Relaxed structures: amorphous Si56Zr23Sr16Mg5 oxynitride with 54% N

A learned potential made each cell by melting and quenching, and DFT then relaxed it at 0 K.

A cell of the glass, with its volume free (Mg2N32O27Si23Sr7Zr10), relaxed in r2SCAN+rVV10:
101
Lattice="11.0492 0 0 0 11.0492 0 0 0 11.0492" pbc="T T T"
Sr 7.435 1.193 0.094
Si 10.666 0.485 0.232
Sr 5.564 6.234 0.254
O 0.891 10.552 0.553
N 4.086 3.941 0.678
O 7.747 9.854 0.774
Zr 9.019 6.428 0.928
Mg 4.251 1.963 1.102
N 9.685 1.273 1.319
Zr 0.636 8.691 1.285
O 7.269 7.373 1.441
N 0.431 6.466 1.602
Sr 3.648 10.233 1.838
O 5.968 1.617 1.959
N 10.255 3.926 2
Si 7.18 8.907 2.048
N 7.418 3.887 2.195
Si 3.808 4.486 2.263
O 4.083 6.052 2.385
O 5.65 9.212 2.379
O 2.12 8.614 2.543
O 3.156 1.409 2.63
O 10.483 9.524 2.618
Si 10.936 5.339 2.725
Si 6.353 2.842 2.94
O 2.381 3.922 2.877
Si 8.782 4.323 2.959
N 9.289 5.976 3.1
Zr 10.04 1.732 3.212
O 4.897 3.663 3.298
N 8.054 8.811 3.512
Si 2.388 2.422 3.62
O 0.862 1.793 3.776
Sr 5.04 7.489 3.948
Si 9.509 9.618 3.912
O 0.485 5.117 4.274
N 9.372 0.179 4.499
N 9.227 3.56 4.502
Sr 1.379 7.5 4.465
N 6.738 2.408 4.573
Zr 8.504 7.142 4.83
N 10.212 8.566 5.115
N 2.965 2.507 5.22
O 6.695 6.171 5.223
Zr 4.875 2.899 5.547
Si 10.437 4.521 5.454
Si 8.002 2.899 5.577
O 3.404 7.148 5.677
O 9.631 5.827 5.919
O 3.678 9.754 6.013
Si 8.763 0.279 6.133
Sr 1.644 0.48 6.07
O 7.221 10.79 6.239
O 4.897 4.711 6.531
Si 6.391 5.388 6.62
N 8.884 1.907 6.654
N 0.07 3.724 6.723
O 7.372 4.007 6.696
Si 3.792 8.266 6.8
Si 9.802 8.709 6.777
N 8.282 7.945 6.858
O 5.168 1.634 7.04
Zr 5.433 10.62 7.073
Sr 2.412 4.635 7.246
N 9.754 10.365 7.164
N 5.434 8.436 7.316
Si 10.235 2.606 7.662
Si 6.924 7.872 7.924
N 10.803 7.857 7.918
N 0.263 1.36 8.09
N 6.861 6.094 8.099
N 2.682 7.886 8.085
O 3.591 10.884 8.379
Si 10.613 10.907 8.537
Si 1.148 8.452 8.713
N 1.046 10.117 8.809
Mg 4.863 1.895 8.984
Zr 7.595 4.141 9.033
Zr 9.282 6.947 8.997
N 9.439 3.204 9.127
O 5.899 10.798 9.137
N 3.067 2.957 9.183
N 7.739 8.441 9.353
Zr 2.16 1.013 9.524
O 6.349 2.865 9.701
Si 3.198 7.495 9.698
O 3.616 5.843 9.775
Si 4.425 10.285 9.783
N 9.613 10.804 10.027
N 10.305 5.668 10.332
N 1.51 7.555 10.302
N 4.217 8.675 10.34
Si 3.083 4.197 10.382
Si 8.648 9.341 10.489
O 7.819 5.431 10.568
O 0.601 1.751 10.715
N 3.882 0.532 10.771
N 1.463 4.551 10.755
Zr 10.61 3.543 10.874
Si 0.79 6.089 10.949
N 9.729 8.127 11

A cell of the glass, with its volume free (Mg2N32O27Si24Sr7Zr9), relaxed in r2SCAN+rVV10:
101
Lattice="10.94 0 0 0 10.94 0 0 0 10.94" pbc="T T T"
O 4.278 7.174 0.017
O 2.885 1.029 0.052
Si 5.82 3.287 0.16
O 2.514 4.243 0.208
O 0.59 6.337 0.44
Si 4.396 0.681 0.549
O 7.417 3.701 0.486
O 10.387 8.553 0.516
Mg 9.694 10.357 0.678
O 7.66 10.909 0.719
O 5.636 1.802 0.795
Si 8.001 5.333 0.776
O 6.609 6.183 0.797
N 10.448 3.766 0.964
O 4.918 4.236 1.107
N 2.006 8.355 1.205
Si 3.449 7.486 1.391
Si 0.449 7.654 1.476
Sr 1.097 1.888 1.578
Si 3.396 4.483 1.571
N 4.249 0.112 2.117
N 8.736 5.543 2.311
N 3.268 5.99 2.376
Sr 7.063 8.236 2.385
N 9.573 0.028 2.548
Zr 7.768 1.026 2.467
Si 9.667 4.122 2.455
O 2.783 3.399 2.601
N 4.459 8.246 2.567
N 8.755 2.774 3.09
N 0.051 7.332 3.104
Zr 3.075 9.77 3.237
Si 5.234 0.406 3.5
O 5.984 1.839 3.515
O 6.67 10.445 3.485
Si 4.069 6.966 3.66
N 10.677 4.237 3.953
N 1.031 9.934 3.975
Si 10.453 10.827 3.952
O 2.631 7.813 4.304
Si 0.953 8.21 4.261
O 10.842 1.487 4.377
Zr 1.94 4.226 4.36
Si 9.778 2.784 4.475
Zr 9.557 6.325 4.496
N 5.356 6.367 4.498
O 7.962 7.685 4.519
N 4.168 10.782 4.691
Sr 6.139 3.639 5.011
O 9.574 10.215 5.172
O 7.781 5.384 5.282
Si 6.8 6.718 5.318
N 2.441 2.725 5.4
N 0.171 7.903 5.726
Sr 7.189 9.863 5.931
N 9.146 2.987 6.003
N 1.841 5.521 6.068
Zr 3.381 0.996 6.271
O 7.084 1.301 6.568
O 10.074 5.811 6.647
Si 0.591 6.565 6.699
N 6.794 7.46 6.846
Zr 0.105 10.029 6.76
Si 8.597 1.806 7.015
Sr 0.583 2.922 7.084
N 1.647 0.391 7.212
O 4.644 2.473 7.156
O 5.734 4.719 7.215
O 4.07 6.809 7.219
N 9.72 0.575 7.414
Si 2.744 5.936 7.485
N 4.679 10.886 7.652
Sr 8.083 4.841 7.81
Si 5.51 7.169 7.863
Si 4.736 3.834 8.112
N 1.455 6.871 8.169
Zr 6.054 1.265 8.429
N 3.201 4.593 8.467
N 8.341 2.262 8.713
N 0.045 9.41 8.739
O 5.132 8.501 8.752
Si 9.144 0.639 9.03
Si 4.312 9.888 8.952
N 7.741 10.535 9.064
O 1.797 2.44 9.177
O 6.101 6.337 9.206
Sr 8.783 7.997 9.183
Zr 1.454 0.4 9.305
N 5.437 3.11 9.481
O 0.533 4.557 9.5
N 2.727 9.654 9.452
Si 2.088 3.961 9.615
Zr 1.343 8.239 9.738
N 5.226 10.73 10.239
N 10.306 0.872 10.292
N 9.025 5.559 10.333
Mg 9.18 2.794 10.526
Si 6.844 10.119 10.454
Si 5.899 7.172 10.611
Si 10.601 5.102 10.819
N 6.896 8.499 10.832

A cell of the glass, with its volume free (Mg2N32O28Si24Sr6Zr10), relaxed in r2SCAN+rVV10:
102
Lattice="11.1165 0 0 0 11.1165 0 0 0 11.1165" pbc="T T T"
Zr 2.929 1.818 0.158
N 9.287 7.991 0.247
N 6.484 0.709 0.374
N 8.624 2.62 0.37
Si 8.169 0.997 0.519
Mg 10.56 3.186 0.531
N 10.717 5.314 0.552
N 3.78 3.542 1.127
O 3.946 0.688 1.57
Si 5.542 0.437 1.737
O 6.309 6.874 1.738
Sr 2.503 7.386 1.877
O 8.595 0.369 2.052
Si 0.277 5.135 2.091
Sr 8.133 8.829 2.159
O 1.964 4.987 2.261
O 5.746 10.036 2.426
N 10.729 3.598 2.571
Si 3.003 3.716 2.609
Sr 8.233 4.157 2.62
O 1.969 2.364 2.669
Sr 0.23 10.436 2.837
O 6.259 1.401 2.929
O 0.156 6.537 2.939
Si 7.739 0.814 3.415
Si 5.901 6.814 3.358
O 4.279 7.104 3.546
Si 0.607 2.711 3.617
O 2.225 9.263 3.584
O 8.604 2.041 4.022
O 6.402 5.368 3.957
O 9.864 8.868 3.998
Si 6.185 9.61 4.023
N 3.721 3.625 4.141
N 6.8 8.028 4.095
O 0.403 1.234 4.332
N 7.575 10.56 4.327
Sr 3.307 0.742 4.682
Zr 10.674 7.23 4.79
N 1.035 3.821 4.87
O 9.736 5.338 4.941
Mg 5.508 3.977 5.013
Zr 3.349 8.356 4.994
N 4.908 9.937 5.074
Si 2.654 3.752 5.492
Si 8.575 2.183 5.724
Si 10.764 4.328 5.772
N 7.1 2.969 5.868
N 1.405 7.516 5.919
Zr 8.842 9.733 5.867
O 2.85 5.287 6.146
O 11.094 10.093 6.099
Sr 7.576 6.313 6.193
N 9.028 0.638 6.348
N 9.987 2.955 6.274
N 4.833 7.713 6.494
N 9.644 7.682 6.546
Zr 10.962 1.089 6.636
N 2.892 2.469 6.599
Si 5.477 9.368 6.63
N 2.568 9.756 6.695
Si 1.055 9.046 6.787
Si 1.693 6.123 6.934
O 0.324 5.257 6.97
N 7.128 9.2 6.988
N 5.293 4.422 7.238
Si 6.729 3.464 7.425
Zr 4.793 6.394 7.94
N 4.865 10.411 7.868
Zr 4.078 2.76 8.231
O 7.933 4.327 8.152
Si 10.077 7.774 8.186
Si 3.367 9.756 8.202
N 0.533 8.515 8.312
O 2.417 6.218 8.414
O 11.037 0.93 8.642
N 6.348 2.26 8.611
Si 7.301 8.693 8.637
N 6.566 7.108 8.81
N 9.015 8.949 8.838
O 3.718 8.222 8.902
O 10.076 6.477 9.198
Zr 5.864 0.38 9.436
O 2.326 10.238 9.378
N 4.009 1.228 9.756
O 3.195 3.753 9.786
Si 2.842 7.114 9.805
Si 1.186 9.112 9.813
O 6.68 9.592 9.845
Zr 7.537 3.605 10.035
Si 10.8 0.507 10.19
Si 9.498 9.418 10.43
N 9.104 0.062 10.577
N 4.051 6.224 10.605
N 0.043 10.002 10.645
N 5.862 4.47 10.722
N 1.722 7.841 10.745
O 8.231 5.522 10.84
Si 9.71 6.4 10.817
Zr 6.361 6.477 10.835
Si 4.172 4.519 10.907
O 0.598 1.582 11.105

A cell of the glass, with its volume free (Mg2N32O27Si23Sr7Zr10), relaxed in r2SCAN+rVV10:
101
Lattice="10.9517 0 0 0 10.9517 0 0 0 10.9517" pbc="T T T"
N 1.863 4.606 0.058
Si 8.053 9.766 0.129
N 9.024 8.394 0.195
Si 5.183 10.31 0.22
N 5.573 0.993 0.366
O 2.248 1.048 0.499
Zr 8.217 6.534 0.456
O 1.288 7.341 0.56
Sr 10.395 1.234 0.704
O 5.364 3.555 0.99
O 10.501 4.13 0.978
N 7.81 4.358 1.131
Mg 0.259 8.862 1.252
Zr 3.266 8.086 1.402
Si 1.133 4.346 1.546
N 4.957 9.291 1.547
Si 5.372 1.986 1.742
O 7.585 9.943 1.768
Si 9.178 4.175 2.001
Si 2.432 1.536 2.089
O 1.351 2.801 2.054
O 2.046 9.369 2.238
N 6.896 7.356 2.313
Si 6.363 8.963 2.38
O 10.466 10.261 2.351
N 9.344 5.959 2.493
N 3.93 1.932 2.6
O 3.728 6.793 2.758
N 1.171 5.271 2.94
N 9.374 2.774 2.97
Sr 5.448 5.093 3.029
N 6.529 1.789 3.091
O 1.555 0.834 3.293
Si 8.112 6.899 3.386
Si 10.792 6.169 3.501
Zr 9.049 9.936 3.619
Mg 0.3 2.407 3.797
O 6.297 9.76 3.846
N 0.538 7.674 3.896
Si 8.053 2.275 3.967
Zr 1.34 9.855 4.135
Si 6.434 0.434 4.203
O 7.41 5.795 4.41
Zr 2.534 6.382 4.388
N 8.729 8.052 4.409
N 8.099 0.635 4.665
N 10.093 5.367 4.979
N 3.97 5.158 5.124
O 2.879 8.453 5.092
N 10.439 10.044 5.137
Sr 3.359 2.342 5.209
O 1.051 3.342 5.262
N 7.871 3.346 5.254
Si 8.492 4.888 5.334
O 5.314 0.606 5.411
O 2.057 0.303 5.815
Zr 10.527 7.938 5.877
Si 0.304 4.536 6.085
N 1.221 6.005 6.283
Sr 7.116 7.623 6.35
O 5.261 3.306 6.72
Si 4.504 4.815 6.717
Si 2.854 8.69 6.727
Zr 9.05 10.697 6.69
O 6.942 10.056 6.812
O 8.212 5.343 6.877
Si 5.512 10.761 6.857
N 9.254 8.72 7.239
N 1.29 9.177 7.198
Si 1.282 10.934 7.237
O 5.717 5.757 7.317
N 4.208 9.646 7.25
Zr 7.122 3.669 7.411
N 10.747 0.771 7.466
N 10.62 3.834 7.536
O 3.225 7.284 7.496
Si 2.212 5.943 7.679
N 8.341 1.87 7.818
N 3.25 4.636 7.862
Si 10.057 2.233 8.034
N 5.262 0.731 8.295
Si 3.905 10.694 8.602
N 2.327 0.457 8.652
N 1.23 6.217 9.036
Sr 5.154 7.341 9.113
Sr 10.647 8.257 9.229
Zr 7.086 1.234 9.477
N 6.625 3.314 9.526
O 10.417 2.521 9.64
Sr 3.832 2.965 9.597
Zr 10.856 4.548 9.599
O 9.423 5.834 9.945
N 3.743 10.013 10.209
O 6.47 9.546 10.341
Si 2.152 10.808 10.3
N 8.553 0.26 10.451
Si 2.029 6.232 10.536
O 6.41 5.836 10.6
O 0.809 10.017 10.608
O 3.553 6.803 10.675
Si 6.593 4.199 10.948

A cell of the glass, with its volume free (Mg2N32O27Si24Sr7Zr9), relaxed in r2SCAN+rVV10:
101
Lattice="11.0214 0 0 0 11.0214 0 0 0 11.0214" pbc="T T T"
Zr 6.233 0.913 0.096
O 4.657 7.721 0.105
N 4.115 0.48 0.188
O 10.916 2.638 0.305
N 8.539 4.189 0.269
O 10.88 9.597 0.296
O 0.184 6.888 0.498
Zr 3.845 9.392 0.72
O 2.691 2.942 0.906
Si 5.437 6.613 0.981
O 7.996 1.723 1.093
Si 0.433 8.424 1.187
N 6.094 9.815 1.295
Si 7.478 8.789 1.363
N 6.998 7.132 1.511
Mg 3.736 4.513 1.56
N 2.074 8.629 1.645
Sr 10.053 0.494 1.662
Si 8.182 3.244 1.744
Zr 3.465 1.395 1.987
N 5.718 1.205 2.382
N 6.737 3.952 2.363
N 4.689 6.103 2.462
N 8.517 9.481 2.476
O 3.973 10.336 2.64
Si 5.618 10.563 2.759
Sr 10.807 5.573 2.889
N 10.898 8.276 2.876
Si 5.765 2.75 3.125
N 4.083 3.094 3.092
N 1.844 1.345 3.226
N 9.186 3.252 3.2
Zr 6.702 6.09 3.307
Si 1.577 8.297 3.278
Si 9.311 8.571 3.618
O 1.938 6.753 3.709
N 8.621 7.029 3.923
O 6.038 9.972 4.231
Si 1.314 0.152 4.262
N 10.671 0.438 4.448
N 1.867 9.531 4.391
Si 8.095 3.421 4.536
Zr 3.76 6.19 4.546
Mg 10.607 2.526 4.694
N 6.555 2.683 4.699
Zr 2.837 2.574 4.786
N 5.567 7.187 4.844
O 7.71 4.992 5.077
O 1.179 3.469 5.295
O 10.385 5.492 5.268
Si 5.561 8.801 5.32
N 4.289 4.44 5.423
Si 8.947 6.172 5.361
N 9.329 9.241 5.432
O 2.22 0.512 5.672
O 4.401 1.807 5.792
Si 5.32 3.158 5.839
Si 10.101 10.697 5.81
O 9.013 2.998 5.856
Si 2.679 9.9 5.878
N 4.23 9.367 6.202
O 2.857 6.777 6.376
O 6.793 8.923 6.483
Si 8.37 8.482 6.703
Sr 5.9 0.247 6.929
N 8.562 6.828 6.866
Sr 1.007 5.243 6.962
O 1.767 9.397 7.119
Sr 5.949 6.025 7.156
N 10.34 0.31 7.29
N 5.932 3.318 7.409
O 7.907 1.275 7.708
Zr 7.999 3.299 7.669
Zr 2.901 7.908 8.035
O 8.633 9.036 8.275
Si 9.378 1.089 8.409
N 4.537 1.141 8.634
Si 4.997 2.738 8.801
O 4.25 6.501 8.781
N 9.576 2.7 8.942
O 7.56 4.967 9.003
N 1.25 7.23 8.994
N 3.676 3.781 9.137
Sr 0.622 10.082 9.104
Si 3.439 0.439 9.639
O 1.964 1.211 9.624
Sr 9.212 6.747 9.579
O 3.148 9.784 9.59
Si 8.151 9.873 9.615
O 6.727 10.581 9.609
O 9.27 0.065 9.737
N 0.125 4.777 9.815
Si 4.001 5.299 9.871
N 6.272 2.778 10.037
Zr 1.813 3.217 10.255
Si 1.138 6.138 10.296
Si 9.981 3.574 10.369
Si 6.928 4.307 10.431
O 8.2 8.771 10.807
N 5.486 5.239 10.895
N 2.588 5.427 10.869

A cell of the glass, with its volume free (Mg3N32O27Si23Sr6Zr10), relaxed in r2SCAN+rVV10:
101
Lattice="10.9064 0 0 0 10.9064 0 0 0 10.9064" pbc="T T T"
Mg 10.592 3.087 0.284
N 6.729 7.297 0.26
N 8.391 5.037 0.566
Zr 8.732 8.594 0.594
O 5.664 4.745 0.725
O 8.159 0.023 0.761
O 2.8 0.49 0.834
N 10.852 0.85 0.808
Si 6.968 5.74 1.008
Zr 0.789 5.848 1.033
O 5.493 0.435 1.141
O 8.804 2.478 1.327
N 10.61 7.887 1.278
Sr 2.108 8.974 1.329
N 4.147 2.765 1.384
Si 4.081 1.132 1.769
Si 6.857 10.727 1.774
N 0.011 4.235 1.994
Si 6.019 7.774 1.973
Si 5.153 3.927 2.135
N 4.385 7.796 2.164
N 7.02 9.103 2.172
Zr 9.494 0.895 2.438
N 2.119 6.455 2.38
Zr 9.074 4.042 2.614
N 6.715 6.296 2.619
O 6.519 3.42 2.807
O 4.238 5.002 2.93
O 9.084 6.769 2.92
Si 10.159 7.971 2.957
O 7.34 0.57 3.143
N 9.701 9.707 3.132
Si 3.639 6.59 3.153
N 3.896 0.7 3.41
Sr 2.029 3.879 3.477
N 1.715 9.831 3.611
O 9.416 2.253 3.909
Si 7.825 6.403 3.965
Si 2.332 0.402 4.132
O 1.264 1.636 4.059
Si 0.183 9.685 4.28
Zr 7.348 9.644 4.438
N 10.822 7.977 4.548
N 8.481 4.97 4.626
N 3.76 6.798 4.862
Si 4.591 0.194 5.031
N 7.39 7.667 4.954
N 5.434 9.646 5.01
O 0.195 4.057 5.109
Sr 7.122 2.736 5.17
Mg 2.987 8.74 5.302
N 10.865 10.695 5.629
N 2.988 0.069 5.724
N 3.223 3.896 5.684
O 5.217 1.478 5.807
Zr 10.873 2.064 5.756
Si 9.75 4.735 5.762
Si 3.703 5.473 6.019
O 8.166 10.754 5.974
Si 10.795 7.663 6.234
Zr 5.738 7.538 6.287
O 10.365 6.084 6.549
N 5.297 5.506 6.691
Si 9.552 10.284 6.651
N 9.354 3.354 6.772
N 1.368 8.35 6.765
Zr 3.584 2.383 6.878
N 9.6 8.618 7.115
N 1.466 1.89 7.171
O 2.627 6.007 7.279
N 4.046 8.363 7.283
Zr 1.594 10.778 7.512
Si 2.526 7.587 7.745
O 10.052 0.384 7.84
N 6.687 3.352 8.142
Si 5.434 4.534 8.147
N 7.091 7.804 8.103
Si 8.36 3.443 8.168
Sr 1.247 4.311 8.313
Si 8.674 8.25 8.507
N 4.026 3.589 8.572
O 3.44 10.703 8.589
O 8.581 4.998 8.654
Si 3.862 9.145 8.817
O 5.551 5.914 9.249
O 8.954 2.384 9.39
N 2.563 8.119 9.381
Si 6.185 7.439 9.469
O 0.969 10.886 9.617
O 9.212 7.146 9.749
N 8.8 9.532 9.654
O 5.142 8.708 9.78
Zr 9.702 0.435 9.856
Si 9.17 5.503 10.041
O 10.641 4.876 10.158
O 1.525 2.465 10.363
Mg 3.242 3.401 10.493
Sr 6.773 2.573 10.735
O 2.193 5.035 10.709
Si 1.425 0.942 10.888
Sr 3.841 6.533 10.888
